Relaxed structures from a DFT study of Ag at the Σ3 (111)[1-10] symmetric tilt grain boundary in fcc Cu

They can include metastable forms and reference structures, such as a clean host or a free molecule. Learned potentials proposed many of the starting structures, and made any amorphous part.

A slab (Cu144), relaxed in r2SCAN with the first 12 atoms held:
144
Lattice="7.5851 -4.3793 0 7.5851 4.3793 0 0 0 35.64" pbc="T T F"
Cu 5.057 -2.19 18.85
Cu 7.586 -2.19 18.85
Cu 10.114 -2.19 18.85
Cu 1.265 0 18.85
Cu 3.793 0 18.85
Cu 6.322 0 18.85
Cu 8.85 0 18.85
Cu 11.378 0 18.85
Cu 13.907 0 18.85
Cu 5.057 2.189 18.85
Cu 7.586 2.189 18.85
Cu 10.114 2.189 18.85
Cu 5.056 -2.189 6.48
Cu 7.585 -2.188 6.479
Cu 10.113 -2.189 6.479
Cu 1.264 0.001 6.48
Cu 3.792 0.001 6.479
Cu 6.321 0.001 6.48
Cu 8.849 0.001 6.48
Cu 11.377 0.001 6.48
Cu 13.906 0.001 6.479
Cu 5.056 2.191 6.48
Cu 7.585 2.191 6.479
Cu 10.113 2.191 6.479
Cu 7.583 -3.647 8.521
Cu 3.791 -1.458 8.521
Cu 6.319 -1.458 8.522
Cu 8.848 -1.458 8.521
Cu 11.376 -1.458 8.522
Cu 2.527 0.732 8.521
Cu 5.055 0.732 8.522
Cu 7.583 0.732 8.522
Cu 10.112 0.732 8.522
Cu 12.64 0.732 8.522
Cu 6.319 2.921 8.521
Cu 8.848 2.921 8.521
Cu 6.322 -2.92 10.581
Cu 8.851 -2.919 10.581
Cu 2.53 -0.73 10.581
Cu 5.058 -0.73 10.581
Cu 7.587 -0.73 10.581
Cu 10.115 -0.73 10.581
Cu 12.643 -0.73 10.581
Cu 3.794 1.46 10.581
Cu 6.322 1.46 10.581
Cu 8.851 1.46 10.581
Cu 11.379 1.46 10.581
Cu 7.586 3.649 10.581
Cu 5.057 -2.189 12.647
Cu 7.585 -2.189 12.647
Cu 10.114 -2.189 12.647
Cu 1.264 0.001 12.647
Cu 3.793 0 12.647
Cu 6.321 0 12.647
Cu 8.85 0.001 12.647
Cu 11.378 0 12.647
Cu 13.906 0 12.647
Cu 5.057 2.19 12.647
Cu 7.585 2.19 12.647
Cu 10.114 2.19 12.647
Cu 7.584 -3.648 14.714
Cu 3.791 -1.459 14.714
Cu 6.32 -1.459 14.714
Cu 8.848 -1.459 14.714
Cu 11.376 -1.459 14.714
Cu 2.527 0.731 14.714
Cu 5.056 0.731 14.714
Cu 7.584 0.731 14.714
Cu 10.112 0.731 14.714
Cu 12.641 0.731 14.714
Cu 6.32 2.921 14.714
Cu 8.848 2.921 14.714
Cu 6.319 -2.918 16.779
Cu 8.847 -2.918 16.779
Cu 2.527 -0.728 16.779
Cu 5.055 -0.728 16.779
Cu 7.583 -0.728 16.779
Cu 10.112 -0.728 16.779
Cu 12.64 -0.728 16.779
Cu 3.791 1.461 16.779
Cu 6.319 1.461 16.779
Cu 8.848 1.461 16.779
Cu 11.376 1.461 16.779
Cu 7.583 3.651 16.779
Cu 6.323 -2.92 20.921
Cu 8.851 -2.92 20.921
Cu 2.53 -0.73 20.921
Cu 5.059 -0.73 20.92
Cu 7.587 -0.73 20.921
Cu 10.115 -0.73 20.921
Cu 12.644 -0.73 20.92
Cu 3.794 1.459 20.921
Cu 6.323 1.459 20.921
Cu 8.851 1.459 20.921
Cu 11.38 1.459 20.921
Cu 7.587 3.649 20.921
Cu 7.588 -3.65 22.986
Cu 3.795 -1.46 22.986
Cu 6.324 -1.46 22.986
Cu 8.852 -1.461 22.986
Cu 11.38 -1.461 22.986
Cu 2.531 0.729 22.986
Cu 5.059 0.729 22.986
Cu 7.588 0.729 22.986
Cu 10.116 0.729 22.986
Cu 12.644 0.729 22.986
Cu 6.324 2.919 22.986
Cu 8.852 2.919 22.986
Cu 5.059 -2.19 25.052
Cu 7.588 -2.19 25.052
Cu 10.116 -2.19 25.052
Cu 1.267 -0.001 25.052
Cu 3.795 0 25.052
Cu 6.323 0 25.052
Cu 8.852 -0.001 25.052
Cu 11.38 -0.001 25.052
Cu 13.909 0 25.052
Cu 5.059 2.189 25.052
Cu 7.588 2.189 25.052
Cu 10.116 2.189 25.052
Cu 6.321 -2.919 27.112
Cu 8.85 -2.919 27.112
Cu 2.529 -0.729 27.111
Cu 5.057 -0.729 27.112
Cu 7.585 -0.729 27.112
Cu 10.114 -0.729 27.112
Cu 12.642 -0.729 27.112
Cu 3.793 1.461 27.112
Cu 6.321 1.461 27.112
Cu 8.85 1.461 27.111
Cu 11.378 1.461 27.111
Cu 7.585 3.65 27.112
Cu 7.588 -3.65 29.154
Cu 3.795 -1.46 29.154
Cu 6.324 -1.46 29.154
Cu 8.852 -1.46 29.154
Cu 11.38 -1.46 29.154
Cu 2.531 0.729 29.154
Cu 5.06 0.729 29.154
Cu 7.588 0.729 29.154
Cu 10.116 0.729 29.154
Cu 12.645 0.729 29.154
Cu 6.324 2.919 29.154
Cu 8.852 2.919 29.154
